Relaxed point defects in Sr6ZrO8 (Fm-3m)

Each is one defect in a periodic cell, named by the atoms that it adds and removes. Nearby atoms may have rearranged, and its site needn't be the most stable one. Unless it was free, the lattice is the bulk crystal's, which may come from another functional.

O in place of one Zr atom (O33Sr24Zr3, charge -1, atomic moments summing to 0.8 μB), loosely relaxed in r2SCAN:
60
Lattice="0 10.1444 0 -10.1444 0 0 0 0 10.1444" pbc="T T T"
O -0.024 0.018 1.643
O -5.082 5.072 2.117
O -7.613 2.527 2.499
Sr -5.073 2.532 2.492
O -2.538 2.531 2.511
Sr -0.004 2.556 2.501
Sr -7.627 5.068 2.483
Sr -2.532 5.069 2.484
O -7.609 7.612 2.495
Sr -5.069 7.611 2.486
O -2.532 7.608 2.509
Sr 0 7.584 2.487
Sr -7.613 10.14 2.48
Sr -2.532 10.14 2.486
O -5.071 0 2.876
O -0.006 5.074 2.904
O -10.14 10.134 3.092
O -7.184 0.004 5.011
Zr -5.064 -0.001 5.024
O -5.079 2.15 5.032
Sr -7.64 2.517 5.036
Sr -2.521 2.512 5.042
O -0.008 2.952 5.044
O -7.996 5.077 5.026
O -2.152 5.069 5.032
Zr -0.003 5.076 5.047
O -0.001 7.199 5.035
Sr -7.637 7.638 5.034
Sr -2.512 7.625 5.041
O -5.073 7.994 5.025
O -2.943 10.14 5.021
O -5.064 0 7.142
O -10.14 5.069 7.164
O -10.106 0.005 7.47
Sr -2.496 0.011 7.545
Sr -7.63 10.138 7.529
Sr -10.133 2.504 7.589
O -7.594 2.537 7.57
Sr -5.063 2.516 7.588
O -2.53 2.548 7.578
Sr -7.623 5.063 7.574
Sr -2.512 5.082 7.588
O -7.611 7.592 7.568
Sr -5.08 7.627 7.58
O -2.545 7.617 7.576
Sr -0.004 7.639 7.587
O -5.07 5.071 7.962
O -7.415 0 10.051
Sr -7.635 2.547 10.102
Sr -2.533 2.535 10.114
O -0.023 2.687 10.142
O -5.086 2.939 10.114
O -7.21 5.073 10.103
Zr -5.082 5.067 10.105
O -2.957 5.067 10.107
O -5.082 7.195 10.107
O -0.02 7.465 10.139
Sr -7.629 7.599 10.101
Sr -2.531 7.599 10.114
O -2.698 10.137 10.091

O in place of one Zr atom (O33Sr24Zr3, charge -3, atomic moments summing to 0.8 μB), loosely relaxed in r2SCAN:
60
Lattice="0 10.1444 0 -10.1444 0 0 0 0 10.1444" pbc="T T T"
O -0.005 0.004 1.763
O -5.075 5.074 2.118
Sr -7.624 0.008 2.438
Sr -10.132 2.525 2.44
Sr -0.006 7.618 2.437
Sr -2.525 10.129 2.436
O -7.596 2.544 2.505
Sr -5.063 2.512 2.459
O -2.527 2.525 2.509
Sr -7.637 5.076 2.459
Sr -2.513 5.06 2.458
O -7.61 7.612 2.505
Sr -5.073 7.637 2.457
O -2.541 7.594 2.506
O -5.075 0.002 2.886
O -0.003 5.072 2.887
O -10.135 10.14 3.247
Zr -5.075 -0.001 5.03
O -2.961 0.002 5.017
O -5.076 2.155 5.025
Sr -7.661 2.485 5.035
Sr -2.496 2.493 5.039
O -0.005 2.958 5.018
O -7.991 5.071 5.025
O -2.157 5.073 5.025
Zr -0.002 5.073 5.031
O -0.003 7.187 5.019
Sr -7.659 7.654 5.038
Sr -2.491 7.658 5.036
O -5.076 7.988 5.023
O -7.19 10.142 5.019
O -0.005 5.07 7.137
O -5.077 10.142 7.136
O -0.004 10.141 7.429
Sr -7.688 0.008 7.61
Sr -10.137 2.457 7.609
Sr -5.063 2.486 7.613
O -2.54 2.544 7.562
O -7.59 2.555 7.558
Sr -7.66 5.082 7.611
Sr -2.495 5.068 7.611
O -7.595 7.605 7.561
O -2.546 7.592 7.557
Sr -10.143 7.68 7.611
Sr -5.07 7.651 7.608
Sr -2.468 10.14 7.611
O -5.076 5.07 7.951
O -7.41 0.006 10.097
Sr -7.663 2.481 10.101
Sr -2.483 2.475 10.105
O -10.14 2.731 10.1
O -5.074 2.952 10.109
O -7.195 5.074 10.108
Zr -5.074 5.072 10.094
O -2.955 5.07 10.109
O -5.08 7.192 10.107
O -0.012 7.411 10.1
Sr -7.672 7.666 10.102
Sr -2.489 7.667 10.101
O -2.736 10.14 10.096

O in place of one Zr atom (O33Sr24Zr3, charge -5, atomic moments summing to 0.9 μB), loosely relaxed in r2SCAN:
60
Lattice="0 10.1444 0 -10.1444 0 0 0 0 10.1444" pbc="T T T"
O -2.75 0.04 -0.001
Zr -5.074 5.134 0.002
O -5.077 7.231 0.005
O -7.183 5.09 0.06
O -2.964 5.094 0.06
O 0.001 8.299 0.377
O -5.074 5.132 2.185
Sr -7.711 0.031 2.442
Sr -2.437 0.03 2.445
Sr 0.001 2.537 2.439
Sr -5.072 7.763 2.381
Sr -5.071 2.533 2.483
O -7.586 2.587 2.538
O -2.557 2.586 2.536
Sr -7.647 5.12 2.492
Sr -2.502 5.12 2.493
O -7.591 7.635 2.573
O -2.554 7.635 2.571
Sr 0 7.831 2.697
O -5.075 0.066 2.948
O -0.002 0.148 2.869
O -0.002 5.152 2.913
O -0.004 2.975 4.97
Zr -0.002 5.079 5.029
O -7.186 0.024 5.076
O -2.964 0.024 5.077
Zr -5.075 0.056 5.069
O -5.077 2.215 5.052
Sr -7.689 2.523 5.064
Sr -2.465 2.523 5.063
O -7.986 5.103 5.052
O -2.164 5.104 5.053
O -0.001 7.216 5.121
Sr -7.547 7.629 5.088
Sr -2.6 7.632 5.086
O -5.075 8.037 5.074
O -0.006 4.923 7.062
O -5.074 0.097 7.186
O -0.001 0.111 7.411
Sr 0 7.867 7.5
O -7.591 2.618 7.595
O -2.549 2.617 7.594
Sr -5.068 2.664 7.61
O -7.586 7.675 7.577
O -2.556 7.675 7.578
Sr -7.629 0.059 7.702
Sr -2.52 0.06 7.701
Sr -10.143 2.481 7.671
Sr -5.071 7.714 7.749
Sr -7.885 5.17 7.837
Sr -2.277 5.167 7.83
O -5.072 5.167 8.017
O -10.135 6.351 9.335
O -7.393 0.043 10.143
Sr -7.658 2.49 10.139
Sr -2.493 2.491 10.137
O -0.003 2.684 10.11
O -5.075 3.007 10.13
Sr -7.894 7.687 10.138
Sr -2.248 7.683 10.137

O in place of one Zr atom (O33Sr24Zr3, charge +1, atomic moments summing to 2.4 μB), relaxed in r2SCAN:
60
Lattice="0 10.1444 0 -10.1444 0 0 0 0 10.1444" pbc="T T T"
Sr -2.513 2.614 0.014
O -5.035 2.933 0.01
O -2.917 5.078 0.021
O -5.034 7.209 0.01
Sr -2.529 7.53 0.01
O -1.919 0.02 0.213
O -0.492 0.147 0.488
O -0.218 0.02 1.912
O -5.089 5.072 2.155
O -7.642 2.507 2.529
O -2.551 2.52 2.548
Sr -5.093 2.558 2.544
Sr -0.018 2.616 2.507
Sr -7.618 5.064 2.521
Sr -0.015 7.528 2.524
O -7.644 7.624 2.527
Sr -5.093 7.584 2.549
O -2.547 7.622 2.543
Sr -7.551 10.137 2.513
Sr -2.573 5.069 2.567
Sr -2.669 -0.001 2.665
O -0.026 5.078 2.91
O -5.1 10.143 2.924
O -0.014 2.932 5.029
O -0.013 7.208 5.028
O -7.213 10.141 5.047
O -5.078 2.129 5.074
Sr -7.618 2.538 5.071
Sr -2.547 2.556 5.09
O -8.014 5.07 5.055
O -2.158 5.071 5.083
Zr 0.001 5.065 5.065
Sr -7.615 7.603 5.068
Sr -2.551 7.583 5.089
O -5.077 8.003 5.074
Zr -5.103 10.14 5.099
O -2.93 10.142 5.096
O -0.001 5.069 7.175
O -5.051 10.14 7.21
O -10.122 10.134 7.485
Sr -2.515 10.14 7.547
Sr -10.134 2.545 7.575
O -7.607 2.531 7.601
Sr -5.077 2.538 7.614
O -2.535 2.51 7.639
Sr -7.61 5.064 7.608
Sr -2.523 5.067 7.615
Sr -10.131 7.592 7.558
O -7.604 7.597 7.599
Sr -5.074 7.6 7.61
O -2.533 7.626 7.639
Sr -7.597 10.136 7.595
O -5.058 5.069 8.009
Sr -7.58 2.545 10.127
O -10.124 2.682 10.118
O -7.181 5.069 10.143
Zr -5.071 5.066 10.139
O -10.11 7.432 10.105
Sr -7.563 7.594 10.125
O -7.504 10.134 10.12

Sr in place of one O atom (O31Sr25Zr4, charge +2), relaxed in r2SCAN:
60
Lattice="0 10.1444 0 -10.1444 0 0 0 0 10.1444" pbc="T T T"
O -0.034 2.094 0.001
O -5.062 2.798 0
O -7.197 5.076 0.001
Zr -5.092 5.068 0
O -2.977 5.074 0
O -5.061 7.371 0
Sr -7.703 7.508 0
O -0.036 8.051 0.002
Sr -4.961 10.127 0.004
Zr -0.222 10.142 0.002
O -5.096 5.073 2.109
O -0.036 10.143 2.094
O -7.641 2.544 2.544
O -2.557 2.536 2.535
Sr -0.02 2.551 2.548
O -7.641 7.598 2.545
O -2.557 7.608 2.535
Sr -5.103 2.597 2.597
Sr -7.644 5.072 2.56
Sr -2.551 5.072 2.566
Sr -5.103 7.545 2.6
Sr -0.02 7.594 2.55
Sr -7.706 10.143 2.639
Sr -2.489 0 2.663
O -5.059 -0.001 2.78
O -0.028 5.072 2.927
O -7.193 0 5.07
Zr -5.091 0 5.072
O -2.974 0 5.071
O -5.095 2.108 5.071
Sr -7.643 2.562 5.071
Sr -2.55 2.566 5.071
O -0.027 2.928 5.072
O -8.028 5.072 5.072
O -2.171 5.072 5.072
Zr -0.022 5.072 5.072
O -0.027 7.216 5.072
Sr -7.643 7.583 5.072
Sr -2.55 7.579 5.072
O -5.095 8.036 5.072
O -0.028 5.072 7.216
O -5.06 -0.001 7.355
Sr -7.704 0 7.506
Sr -2.488 0 7.484
Sr -5.103 2.597 7.547
Sr -5.103 7.546 7.545
O -7.64 2.545 7.598
O -2.557 2.537 7.607
Sr -0.02 2.549 7.596
Sr -7.644 5.072 7.584
Sr -2.55 5.072 7.578
O -7.641 7.6 7.599
O -2.557 7.607 7.608
Sr -0.02 7.595 7.594
O -5.095 5.073 8.035
O -0.034 10.143 8.049
O -2.361 0.006 10.139
Sr -7.703 2.637 10.143
Sr -2.489 2.66 10.143
Sr -2.488 7.48 10.143

Sr in place of one O atom (O31Sr25Zr4, charge +4), loosely relaxed in r2SCAN:
60
Lattice="0 10.1444 0 -10.1444 0 0 0 0 10.1444" pbc="T T T"
O -2.436 -0.001 0
O -10.142 2.038 0
O -5.115 2.731 0.002
O -7.228 5.072 0.001
O -3.014 5.071 0.001
O -5.114 7.425 0.001
O -10.141 8.106 0.001
O -10.14 0 2.036
O -5.107 5.072 2.088
O -7.623 2.499 2.496
O -2.545 2.525 2.522
O -7.622 7.647 2.496
O -2.544 7.62 2.522
Sr -5.084 2.603 2.603
Sr -0.016 2.554 2.555
Sr -7.631 5.072 2.598
Sr -2.547 5.072 2.581
Sr -5.083 7.539 2.605
Sr -0.015 7.59 2.554
O -5.112 -0.001 2.74
Sr -2.485 0 2.706
Sr -7.721 0.001 2.751
O -0.007 5.073 2.925
O -7.228 -0.001 5.073
Zr -5.091 0 5.059
O -3.013 0.001 5.073
O -5.107 2.089 5.074
Sr -7.63 2.596 5.071
Sr -2.546 2.58 5.07
O -0.007 2.926 5.073
O -8.002 5.071 5.073
O -2.154 5.072 5.073
Zr -0.017 5.072 5.072
O -0.008 7.218 5.072
Sr -7.631 7.547 5.071
Sr -2.548 7.564 5.07
O -5.108 8.056 5.074
O -0.008 5.071 7.219
Sr -7.717 0.001 7.395
Sr -2.488 0.001 7.439
O -5.113 10.143 7.434
Sr -5.082 2.601 7.542
Sr -7.631 5.073 7.549
Sr -5.081 7.541 7.542
O -7.622 2.5 7.644
O -2.542 2.525 7.617
Sr -0.013 2.553 7.591
Sr -2.548 5.073 7.564
O -7.621 7.646 7.644
O -2.541 7.62 7.618
Sr -0.012 7.59 7.591
O -10.141 -0.001 8.106
O -5.108 5.072 8.054
Zr -0.388 0 10.142
Sr -7.719 2.75 10.141
Sr -2.486 2.705 10.141
Zr -5.091 5.069 10.142
Sr -7.719 7.394 10.141
Sr -2.486 7.437 10.141
Sr -4.853 10.142 10.129

Sr in place of one O atom (O31Sr25Zr4, charge -2), loosely relaxed in r2SCAN:
60
Lattice="0 10.1444 0 -10.1444 0 0 0 0 10.1444" pbc="T T T"
O -5.019 5.125 2.1
O -0.071 10.074 2.099
Sr -7.615 2.512 2.526
Sr -4.976 2.525 2.531
O -2.544 2.527 2.528
Sr -0.109 2.533 2.524
Sr -2.546 5.068 2.53
Sr -7.62 5.171 2.53
O -7.617 7.603 2.528
Sr -5.076 7.598 2.53
O -2.544 7.601 2.527
Sr -0.013 7.603 2.529
Sr -7.612 10.036 2.524
Sr -2.542 10.131 2.528
O -0.073 5.128 2.95
O -5.016 10.072 2.95
O -5.018 2.103 5.128
Sr -2.545 2.528 5.068
O -0.072 2.954 5.128
O -8.042 5.127 5.128
O -2.182 5.08 5.081
Zr -0.009 5.063 5.062
O -0.023 7.238 5.079
Sr -7.616 7.6 5.067
Sr -2.544 7.601 5.063
O -5.064 7.962 5.081
O -7.19 10.073 5.128
Zr -5.081 10.136 5.063
O -2.906 10.122 5.078
Sr -7.613 2.532 5.163
O -0.025 5.08 7.239
O -5.065 10.12 7.239
O -7.617 2.526 7.598
Sr -5.074 2.528 7.6
O -2.543 2.528 7.599
Sr -0.014 2.528 7.599
Sr -7.617 5.069 7.6
Sr -2.544 5.064 7.602
O -7.616 7.601 7.599
Sr -5.08 7.601 7.601
O -2.544 7.601 7.601
Sr -0.007 7.6 7.601
Sr -7.617 10.129 7.599
Sr -2.545 10.137 7.6
O -5.064 5.081 7.96
O -0.024 10.121 7.959
Sr -7.619 2.526 10.033
O -0.071 2.103 10.07
Sr -2.545 2.527 10.13
O -5.019 2.953 10.072
O -7.191 5.126 10.071
Zr -5.082 5.063 10.135
O -2.906 5.079 10.121
O -5.064 7.239 10.12
Sr -7.618 7.6 10.131
Sr -2.545 7.599 10.136
O -0.025 7.962 10.119
O -8.041 10.074 10.071
O -2.183 10.119 10.119
Zr -0.009 10.136 10.135

Sr in place of one O atom (O31Sr25Zr4, charge -4), loosely relaxed in r2SCAN:
60
Lattice="0 10.1444 0 -10.1444 0 0 0 0 10.1444" pbc="T T T"
O -4.994 5.15 2.061
O -0.092 10.052 2.067
Sr -7.597 2.531 2.512
Sr -4.966 2.527 2.529
O -2.545 2.519 2.534
Sr -0.12 2.539 2.517
Sr -2.547 5.067 2.529
Sr -7.618 5.181 2.529
O -7.624 7.602 2.534
Sr -5.077 7.598 2.528
O -2.543 7.601 2.528
Sr -0.012 7.602 2.528
Sr -7.606 10.026 2.517
Sr -2.543 10.132 2.528
O -0.101 5.161 2.997
O -4.983 10.044 2.997
Sr -2.544 2.529 5.064
O -2.194 5.088 5.099
Zr -0.021 5.073 5.076
O -0.033 7.252 5.091
Sr -7.615 7.6 5.064
Sr -2.544 7.601 5.062
O -5.056 7.951 5.098
O -7.159 10.051 5.15
Zr -5.072 10.123 5.076
O -2.893 10.111 5.09
O -4.984 2.058 5.155
Sr -7.606 2.539 5.169
O -0.093 2.985 5.15
O -8.086 5.16 5.156
O -0.041 5.087 7.253
O -5.057 10.103 7.252
O -7.624 2.519 7.593
Sr -5.075 2.529 7.599
O -2.543 2.53 7.598
Sr -0.012 2.529 7.599
Sr -7.616 5.069 7.599
Sr -2.546 5.065 7.603
O -7.615 7.601 7.598
Sr -5.08 7.598 7.603
O -2.546 7.598 7.603
Sr -0.005 7.6 7.601
Sr -7.616 10.132 7.599
Sr -2.545 10.139 7.601
O -5.05 5.094 7.949
O -0.034 10.11 7.946
O -0.099 2.059 10.037
Sr -7.618 2.527 10.018
O -4.995 2.992 10.046
O -7.153 5.15 10.045
O -8.085 10.045 10.037
Sr -2.546 2.528 10.132
Zr -5.074 5.071 10.128
O -2.895 5.092 10.106
O -5.052 7.25 10.106
Sr -7.616 7.598 10.132
Sr -2.547 7.597 10.138
O -0.04 7.952 10.112
O -2.193 10.104 10.112
Zr -0.02 10.124 10.125

Sr in place of one O atom (O31Sr25Zr4, charge +3, atomic moments summing to 0.2 μB), loosely relaxed in r2SCAN:
60
Lattice="0 10.1444 0 -10.1444 0 0 0 0 10.1444" pbc="T T T"
O -0.019 2.064 -0.001
Sr -7.7 2.672 0.001
Sr -2.486 2.688 -0.001
O -7.225 5.072 -0.001
Zr -5.106 5.066 0
O -3.006 5.073 0
Sr -7.697 7.47 0.004
Sr -2.486 7.456 0.003
O -0.017 8.079 -0.001
O -0.021 -0.001 2.064
O -5.102 5.072 2.099
O -7.626 2.524 2.525
O -2.549 2.531 2.53
Sr -0.012 2.551 2.549
O -7.627 7.622 2.528
O -2.549 7.614 2.533
Sr -0.013 7.592 2.549
Sr -5.091 2.603 2.601
Sr -7.641 5.073 2.574
Sr -2.551 5.072 2.575
Sr -5.092 7.537 2.599
Sr -7.706 0.001 2.671
Sr -2.489 0 2.685
O -5.083 -0.001 2.782
O -0.022 5.072 2.926
O -7.223 0 5.07
Zr -5.106 0 5.059
O -3.004 0 5.072
O -5.101 2.099 5.072
Sr -7.639 2.576 5.074
Sr -2.549 2.574 5.072
O -0.021 2.927 5.071
O -8.009 5.072 5.07
O -2.155 5.072 5.072
Zr -0.009 5.072 5.072
O -0.02 7.217 5.07
Sr -7.638 7.567 5.076
Sr -2.549 7.569 5.074
O -5.1 8.047 5.07
O -0.021 5.071 7.217
O -5.076 0 7.415
Sr -7.695 0 7.466
Sr -2.484 0 7.454
Sr -5.094 2.605 7.535
Sr -5.095 7.539 7.534
O -7.63 2.525 7.622
O -2.551 2.531 7.614
Sr -0.014 2.55 7.593
Sr -7.639 5.073 7.567
Sr -2.549 5.072 7.569
O -7.631 7.62 7.624
O -2.551 7.613 7.616
Sr -0.015 7.594 7.592
O -5.101 5.073 8.046
O -0.015 -0.001 8.079
O -2.393 0.001 10.142
O -5.082 2.77 10.143
O -5.08 7.399 10.14
Sr -4.919 10.135 10.128
Zr -0.317 10.143 10.143

Sr in place of one O atom (O31Sr25Zr4, charge -1, atomic moments summing to 0.5 μB), loosely relaxed in r2SCAN:
60
Lattice="0 10.1444 0 -10.1444 0 0 0 0 10.1444" pbc="T T T"
O -5.034 5.11 2.101
O -0.055 10.089 2.101
Sr -7.623 2.535 2.505
Sr -4.939 2.493 2.525
O -2.541 2.529 2.523
Sr -0.145 2.562 2.519
Sr -2.558 5.082 2.538
Sr -7.65 5.202 2.525
O -7.616 7.599 2.523
Sr -5.063 7.586 2.538
O -2.544 7.601 2.53
Sr -0.025 7.611 2.536
Sr -7.582 9.996 2.519
Sr -2.532 10.12 2.536
O -0.075 5.128 2.951
O -5.016 10.069 2.951
O -5.028 2.107 5.111
Sr -2.545 2.528 5.078
O -0.061 2.945 5.11
O -8.038 5.117 5.111
O -2.176 5.075 5.084
Zr -0.015 5.069 5.068
O -0.018 7.23 5.082
Sr -7.616 7.599 5.078
Sr -2.543 7.601 5.068
O -5.069 7.968 5.084
O -7.199 10.084 5.11
Zr -5.075 10.13 5.069
O -2.914 10.126 5.082
Sr -7.614 2.53 5.192
O -0.02 5.075 7.231
O -5.07 10.124 7.231
O -7.616 2.529 7.581
Sr -5.058 2.526 7.597
O -2.544 2.529 7.603
Sr -0.029 2.53 7.597
Sr -7.619 5.086 7.597
Sr -2.546 5.071 7.604
O -7.614 7.6 7.603
Sr -5.073 7.599 7.603
O -2.542 7.601 7.603
Sr -0.012 7.604 7.602
Sr -7.615 10.115 7.597
Sr -2.541 10.132 7.602
O -5.071 5.074 7.968
O -0.017 10.128 7.966
Sr -7.619 2.525 9.969
O -0.045 2.108 10.088
Sr -2.544 2.528 10.118
O -5.045 2.947 10.09
O -7.198 5.099 10.09
Zr -5.076 5.068 10.137
O -2.916 5.073 10.126
O -5.071 7.228 10.126
Sr -7.616 7.6 10.118
Sr -2.543 7.601 10.136
O -0.017 7.97 10.126
O -8.036 10.099 10.088
O -2.174 10.127 10.126
Zr -0.013 10.131 10.136

Sr in place of one O atom (O31Sr25Zr4, charge -3, atomic moments summing to 0.3 μB), loosely relaxed in r2SCAN:
60
Lattice="0 10.1444 0 -10.1444 0 0 0 0 10.1444" pbc="T T T"
O -5.001 5.143 2.076
O -0.084 10.06 2.081
Sr -7.624 2.528 2.532
Sr -4.968 2.526 2.529
O -2.544 2.523 2.533
Sr -0.118 2.537 2.517
Sr -2.545 5.067 2.528
Sr -7.618 5.175 2.529
O -7.622 7.599 2.533
Sr -5.078 7.599 2.529
O -2.545 7.599 2.53
Sr -0.014 7.602 2.529
Sr -7.607 10.025 2.517
Sr -2.542 10.13 2.529
O -0.09 5.149 2.976
O -4.995 10.055 2.976
O -4.996 2.076 5.144
Sr -2.543 2.528 5.069
O -0.084 2.972 5.14
O -8.068 5.149 5.144
O -2.191 5.085 5.09
Zr -0.015 5.068 5.068
O -0.03 7.249 5.087
Sr -7.616 7.602 5.068
Sr -2.544 7.601 5.063
O -5.059 7.953 5.09
O -7.172 10.06 5.14
Zr -5.076 10.13 5.068
O -2.895 10.115 5.086
Sr -7.606 2.538 5.173
O -0.032 5.086 7.247
O -5.059 10.112 7.247
O -7.623 2.521 7.598
Sr -5.077 2.529 7.598
O -2.546 2.528 7.601
Sr -0.016 2.529 7.597
Sr -7.615 5.067 7.598
Sr -2.544 5.064 7.602
O -7.616 7.598 7.601
Sr -5.08 7.6 7.602
O -2.544 7.6 7.602
Sr -0.006 7.601 7.601
Sr -7.616 10.128 7.597
Sr -2.544 10.138 7.601
O -0.03 10.115 7.949
O -5.056 5.089 7.951
O -0.089 2.077 10.048
Sr -7.618 2.526 10.024
O -8.066 10.056 10.048
Sr -2.544 2.528 10.133
O -5.001 2.977 10.053
O -7.167 5.143 10.053
Zr -5.077 5.067 10.13
O -2.897 5.087 10.112
O -5.057 7.248 10.113
Sr -7.616 7.6 10.133
Sr -2.545 7.599 10.138
O -0.032 7.953 10.115
O -2.191 10.112 10.115
Zr -0.014 10.13 10.13

Sr in place of one Zr atom (O32Sr25Zr3, charge -2), loosely relaxed in r2SCAN:
60
Lattice="0 10.1444 0 -10.1444 0 0 0 0 10.1444" pbc="T T T"
Sr -7.619 2.528 0.011
Sr -2.522 7.613 0.003
O -5.072 5.071 2.149
O -10.142 0 2.476
Sr -7.615 0.004 2.52
Sr -10.143 2.528 2.52
Sr -5.074 2.514 2.51
O -2.551 2.549 2.544
Sr -7.628 5.072 2.51
Sr -2.514 5.072 2.511
O -7.607 7.596 2.546
Sr -5.086 7.629 2.512
Sr -0.015 7.616 2.522
Sr -2.525 10.142 2.524
O -7.594 2.552 2.56
O -2.564 7.593 2.552
O -5.07 -0.001 2.941
O 0.001 5.072 2.942
O -7.198 0.004 5.066
O -5.075 2.152 5.068
Sr -7.634 2.518 5.082
Sr -2.516 2.509 5.066
O -0.003 2.946 5.067
O -7.994 5.076 5.068
O -2.156 5.068 5.069
Zr -0.003 5.071 5.067
O -10.141 7.196 5.068
Sr -7.628 7.635 5.069
Sr -2.51 7.625 5.073
O -5.07 7.99 5.069
Zr -5.074 10.143 5.066
O -2.949 10.139 5.07
O 0 5.07 7.193
O -5.072 10.143 7.192
Sr -2.526 0.013 7.616
O -7.596 2.54 7.603
Sr -5.075 2.515 7.624
Sr -0.003 2.523 7.613
O -2.553 2.563 7.588
Sr -7.629 5.061 7.626
Sr -2.515 5.086 7.624
O -7.596 7.584 7.59
Sr -5.076 7.627 7.625
O -2.553 7.607 7.596
Sr 0 7.615 7.615
Sr -7.619 10.133 7.612
O 0 10.141 7.655
O -5.072 5.072 7.986
O -7.665 0 10.137
Sr -0.004 0.001 10.139
Sr -2.528 2.524 10.138
O -0.002 2.48 10.138
O -5.072 2.948 10.139
O -7.199 5.073 10.14
Zr -5.076 5.073 10.14
O -2.951 5.069 10.14
O -5.069 7.198 10.14
Sr -7.613 7.617 10.138
O -10.14 7.664 10.141
O -2.483 10.14 10.142

Zr in place of one O atom (O31Sr24Zr5, charge +2, atomic moments summing to 1.2 μB), loosely relaxed in r2SCAN:
60
Lattice="0 10.1444 0 -10.1444 0 0 0 0 10.1444" pbc="T T T"
O -5.115 2.776 0.005
Sr -7.638 7.554 0.008
O -5.044 7.989 0.034
O -5.094 5.075 2.067
O -0.029 10.133 2.08
O -7.642 2.541 2.543
O -2.568 2.528 2.531
Sr -0.032 2.541 2.539
Sr -7.662 5.069 2.548
Sr -2.528 5.061 2.537
Sr -5.102 7.532 2.537
O -2.56 7.592 2.531
Sr -0.019 7.586 2.542
Sr -2.517 10.128 2.521
Sr -5.111 2.603 2.596
O -7.634 7.588 2.557
Sr -7.741 10.133 2.618
O -5.118 0.006 2.761
O -0.024 5.064 2.918
Zr -5.091 10.134 4.793
O -5.091 2.066 5.071
Sr -7.658 2.548 5.071
Sr -2.528 2.539 5.063
O -0.023 2.92 5.062
O -8.019 5.066 5.065
O -2.166 5.063 5.062
Zr -0.023 5.068 5.068
O -0.016 7.207 5.066
Sr -7.633 7.586 5.081
Sr -2.54 7.588 5.067
O -5.086 8.074 5.085
O -7.159 10.143 5.097
O -3.017 10.139 5.059
O -0.015 5.066 7.207
Sr -5.1 2.53 7.537
Sr -2.52 10.137 7.546
Sr -7.635 0.008 7.556
O -2.559 2.534 7.594
Sr -0.017 2.543 7.585
O -7.631 2.554 7.59
Sr -7.631 5.08 7.584
Sr -2.54 5.07 7.586
O -7.61 7.609 7.608
Sr -5.083 7.614 7.614
O -2.551 7.601 7.598
Sr -0.005 7.591 7.591
O -5.026 0.033 8.018
O -10.118 10.135 8.021
O -5.086 5.086 8.07
O -0.024 2.081 10.132
Sr -2.517 2.526 10.13
Sr -7.733 2.616 10.135
Zr -5.092 4.806 10.133
O -7.164 5.097 10.141
O -3.016 5.063 10.138
Sr -2.522 7.55 10.134
O -10.124 8.023 10.135
Zr -5.193 10.106 10.125
O -2.202 10.094 10.086
Zr -0.177 10.114 10.113

Zr in place of one O atom (O31Sr24Zr5, charge +4), loosely relaxed in r2SCAN:
60
Lattice="0 10.1444 0 -10.1444 0 0 0 0 10.1444" pbc="T T T"
Sr -7.732 2.563 -0.001
O -5.017 2.665 0.003
Sr -7.7 7.51 0.002
O -2.599 0.049 0.05
O -5.034 8.156 0.059
O -5.093 5.056 2.03
O -0.027 10.133 2.036
O -7.619 2.534 2.534
O -2.548 2.528 2.527
Sr -7.655 5.07 2.55
O -7.615 7.61 2.521
O -2.555 7.611 2.526
Sr -7.737 0 2.565
Sr -5.087 2.616 2.617
Sr -0.004 2.563 2.561
Sr -2.538 5.071 2.572
Sr -5.087 7.488 2.557
Sr -0.009 7.564 2.555
O -5.017 0.002 2.666
Sr -2.417 10.143 2.683
O -0.025 5.063 2.918
Zr -5.088 10.126 4.727
O -7.144 10.134 5.043
O -5.09 2.035 5.057
Sr -7.651 2.553 5.069
Sr -2.537 2.572 5.07
O -0.023 2.92 5.063
O -8.023 5.065 5.065
O -2.169 5.065 5.065
Zr -0.014 5.073 5.07
O -0.024 7.213 5.068
Sr -7.639 7.574 5.071
Sr -2.553 7.558 5.072
O -5.092 8.079 5.073
O -3.035 10.135 5.079
O -0.025 5.067 7.211
Sr -7.702 0.005 7.507
Sr -5.089 2.557 7.49
Sr -2.5 10.142 7.466
O -7.617 2.523 7.609
O -2.557 2.524 7.61
Sr -0.012 2.556 7.565
Sr -7.641 5.074 7.579
Sr -2.553 5.07 7.559
O -7.604 7.633 7.63
Sr -5.086 7.572 7.573
O -2.566 7.616 7.617
Sr -0.014 7.578 7.581
O -5.094 5.074 8.076
O -0.055 10.137 8.077
O -5.034 0.06 8.155
O -0.023 2.036 10.134
Sr -2.415 2.683 10.14
Zr -5.089 4.726 10.122
O -7.146 5.044 10.134
O -3.037 5.077 10.135
Sr -2.502 7.465 10.143
O -0.056 8.075 10.139
Zr -4.879 10.092 10.09
Zr -0.33 10.134 10.135
